Relaxed structures: P-6m2 MoC(10-10) on Pnma PtSi(011)

10 cells of MoC(10-10) on 2 of PtSi(011), with [1-210] along [100]; the film is strained by −1.5% and −3.6% in the plane and +1.5% along its normal. The learned potential PET-MAD placed the film on the substrate, for up to three pairs of terminations. DFT then relaxed up to 6 Å on each side of the interface, with the rest of the substrate held and the rest of the film rigid, and the same atoms of each slab alone.

The interface (50 C, 50 Mo, 32 Pt and 32 Si atoms), relaxed in r2SCAN+rVV10:
164
Lattice="5.6106 0 0 0 13.8836 0 0 0 38.4" pbc="T T F"
Si 4.641 3.049 7.427
Si 3.775 6.523 7.431
Si 4.641 9.991 7.427
Si 3.775 13.465 7.431
Pt 2.801 1.65 8.24
Pt 5.607 5.12 8.243
Pt 2.801 8.592 8.24
Pt 5.607 12.062 8.243
Pt 5.565 1.035 8.478
Pt 2.845 4.506 8.474
Pt 5.565 7.977 8.478
Pt 2.845 11.448 8.474
Si 1.015 3.086 9.204
Si 1.785 6.557 9.209
Si 1.015 10.027 9.204
Si 1.785 13.499 9.209
Si 3.838 1.318 10.356
Si 4.578 4.788 10.359
Si 3.838 8.26 10.356
Si 4.578 11.73 10.359
Pt 2.805 3.368 11.226
Pt 5.609 6.839 11.229
Pt 2.805 10.31 11.226
Pt 5.609 13.781 11.229
Pt 0.022 2.785 11.49
Pt 2.782 6.256 11.488
Pt 0.022 9.727 11.49
Pt 2.782 13.198 11.488
Si 1.81 1.371 12.364
Si 0.995 4.842 12.364
Si 1.81 8.313 12.364
Si 0.995 11.784 12.364
Si 3.811 3.072 13.445
Si 4.596 6.56 13.434
Si 3.757 10.117 13.464
Si 4.563 13.547 13.482
Pt 0.032 1.691 14.266
Pt 5.553 8.621 14.257
Pt 2.854 5.129 14.362
Pt 5.568 11.512 14.406
Pt 0.05 4.572 14.498
Pt 2.824 1.138 14.632
Pt 2.779 8.1 14.551
Pt 2.803 12.141 14.584
Si 1.013 6.621 15.368
Si 1.728 10.127 15.381
Si 0.969 13.584 15.435
Si 1.842 3.124 15.616
Si 4.551 8.308 16.548
Si 3.806 4.809 16.615
Si 4.098 1.277 16.732
Si 3.644 11.808 16.908
Pt 5.553 3.219 17.015
Pt 0.02 10.339 17.008
Pt 2.704 7.019 17.159
Pt 5.577 6.27 17.435
Pt 5.501 13.32 17.501
Pt 2.831 3.026 18.062
Si 1.116 8.495 18.254
Si 1.528 11.444 18.44
Pt 2.626 13.694 18.366
Pt 3.351 9.687 18.485
Si 0.771 1.565 18.556
Si 2.173 5.334 18.701
C 3.547 2.728 20.111
C 0.809 5.488 20.051
C 3.513 5.502 20.135
C 0.787 8.269 20.056
C 0.828 11.092 20.125
C 0.711 2.634 20.162
C 3.584 8.313 20.167
C 3.594 10.984 20.173
C 0.749 13.843 20.231
C 3.568 13.8 20.186
Mo 4.961 4.1 20.849
Mo 4.973 6.875 20.828
Mo 2.192 1.31 20.939
Mo 4.961 1.316 20.949
Mo 2.156 4.06 20.934
Mo 2.167 6.88 20.942
Mo 4.998 9.654 20.91
Mo 4.994 12.43 20.889
Mo 2.178 9.654 20.958
Mo 2.196 12.442 20.962
C 4.967 5.487 22.547
C 2.162 2.708 22.614
C 4.96 2.717 22.588
C 2.163 5.484 22.601
C 2.169 8.26 22.612
C 4.975 8.259 22.564
C 2.178 11.036 22.624
C 4.982 11.037 22.586
C 2.17 13.82 22.623
C 4.969 13.812 22.609
Mo 0.752 4.1 23.447
Mo 3.569 4.102 23.447
Mo 0.757 6.872 23.448
Mo 3.576 6.872 23.448
Mo 0.759 1.322 23.464
Mo 3.57 1.321 23.469
Mo 0.763 9.648 23.468
Mo 3.578 9.647 23.462
Mo 0.763 12.424 23.464
Mo 3.577 12.424 23.466
C 0.764 2.707 25.138
C 3.569 2.707 25.138
C 0.764 5.484 25.138
C 3.569 5.484 25.138
C 0.764 8.26 25.138
C 3.569 8.26 25.138
C 0.764 11.037 25.138
C 3.569 11.037 25.138
C 0.764 13.814 25.138
C 3.569 13.814 25.138
Mo 2.165 1.322 26.006
Mo 4.97 1.322 26.006
Mo 2.165 4.099 26.006
Mo 4.97 4.099 26.006
Mo 2.165 6.875 26.006
Mo 4.97 6.875 26.006
Mo 2.165 9.652 26.006
Mo 4.97 9.652 26.006
Mo 2.165 12.429 26.006
Mo 4.97 12.429 26.006
C 2.164 2.707 27.693
C 4.969 2.707 27.693
C 2.164 5.484 27.693
C 4.969 5.484 27.693
C 2.164 8.261 27.693
C 4.969 8.261 27.693
C 2.164 11.037 27.693
C 4.969 11.037 27.693
C 2.164 13.814 27.693
C 4.969 13.814 27.693
Mo 0.762 1.322 28.56
Mo 3.567 1.322 28.56
Mo 0.762 4.099 28.56
Mo 3.567 4.099 28.56
Mo 0.762 6.875 28.56
Mo 3.567 6.875 28.56
Mo 0.762 9.652 28.56
Mo 3.567 9.652 28.56
Mo 0.762 12.429 28.56
Mo 3.567 12.429 28.56
C 0.761 2.706 30.268
C 3.566 2.706 30.268
C 0.761 5.483 30.268
C 3.566 5.483 30.268
C 0.761 8.259 30.268
C 3.566 8.259 30.268
C 0.761 11.036 30.268
C 3.566 11.036 30.268
C 0.761 13.813 30.268
C 3.566 13.813 30.268
Mo 2.163 1.321 31.033
Mo 4.969 1.321 31.033
Mo 2.163 4.097 31.033
Mo 4.969 4.097 31.033
Mo 2.163 6.874 31.033
Mo 4.969 6.874 31.033
Mo 2.163 9.651 31.033
Mo 4.969 9.651 31.033
Mo 2.163 12.428 31.033
Mo 4.969 12.428 31.033

The strained slab of P-6m2 MoC(10-10) alone (50 C and 50 Mo atoms), relaxed in r2SCAN+rVV10:
100
Lattice="5.6106 0 0 0 13.8836 0 0 0 24" pbc="T T F"
C 0.732 2.713 6.564
C 3.537 2.713 6.563
C 0.732 5.49 6.563
C 3.537 5.49 6.564
C 0.732 8.266 6.565
C 3.537 8.266 6.563
C 0.732 11.043 6.562
C 3.537 11.043 6.565
C 0.732 13.82 6.564
C 3.537 13.82 6.564
Mo 2.135 1.325 7.209
Mo 4.94 1.325 7.209
Mo 2.135 4.102 7.209
Mo 4.94 4.102 7.209
Mo 2.135 6.878 7.209
Mo 4.94 6.878 7.209
Mo 2.135 9.655 7.209
Mo 4.94 9.655 7.209
Mo 2.135 12.432 7.209
Mo 4.941 12.432 7.209
C 2.135 2.713 8.928
C 4.94 2.713 8.928
C 2.135 5.489 8.928
C 4.94 5.489 8.928
C 2.135 8.266 8.928
C 4.94 8.266 8.928
C 2.135 11.043 8.928
C 4.941 11.043 8.928
C 2.135 13.82 8.928
C 4.941 13.82 8.928
Mo 0.733 1.325 9.782
Mo 3.538 1.325 9.782
Mo 0.733 4.102 9.782
Mo 3.538 4.102 9.782
Mo 0.733 6.878 9.782
Mo 3.538 6.878 9.782
Mo 0.733 9.655 9.782
Mo 3.538 9.655 9.782
Mo 0.733 12.432 9.782
Mo 3.538 12.432 9.782
C 0.734 2.712 11.466
C 3.539 2.712 11.466
C 0.734 5.489 11.466
C 3.539 5.489 11.466
C 0.734 8.265 11.466
C 3.539 8.265 11.466
C 0.734 11.042 11.466
C 3.539 11.042 11.466
C 0.734 13.819 11.466
C 3.539 13.819 11.466
Mo 2.135 1.327 12.334
Mo 4.94 1.327 12.334
Mo 2.135 4.104 12.334
Mo 4.94 4.104 12.334
Mo 2.135 6.88 12.334
Mo 4.94 6.88 12.334
Mo 2.135 9.657 12.334
Mo 4.94 9.657 12.334
Mo 2.135 12.434 12.334
Mo 4.94 12.434 12.334
C 2.133 2.712 14.021
C 4.939 2.712 14.021
C 2.133 5.489 14.021
C 4.939 5.489 14.021
C 2.133 8.266 14.021
C 4.939 8.266 14.021
C 2.133 11.042 14.021
C 4.939 11.042 14.021
C 2.133 13.819 14.021
C 4.939 13.819 14.021
Mo 0.731 1.327 14.888
Mo 3.537 1.327 14.888
Mo 0.731 4.104 14.888
Mo 3.537 4.104 14.888
Mo 0.731 6.88 14.888
Mo 3.537 6.88 14.888
Mo 0.731 9.657 14.888
Mo 3.537 9.657 14.888
Mo 0.731 12.434 14.888
Mo 3.537 12.434 14.888
C 0.73 2.711 16.595
C 3.536 2.711 16.595
C 0.73 5.488 16.595
C 3.536 5.488 16.595
C 0.73 8.264 16.595
C 3.536 8.264 16.595
C 0.73 11.041 16.595
C 3.536 11.041 16.595
C 0.73 13.818 16.595
C 3.536 13.818 16.595
Mo 2.133 1.326 17.36
Mo 4.938 1.326 17.36
Mo 2.133 4.102 17.36
Mo 4.938 4.102 17.36
Mo 2.133 6.879 17.36
Mo 4.938 6.879 17.36
Mo 2.133 9.656 17.36
Mo 4.938 9.656 17.36
Mo 2.133 12.433 17.36
Mo 4.938 12.433 17.36
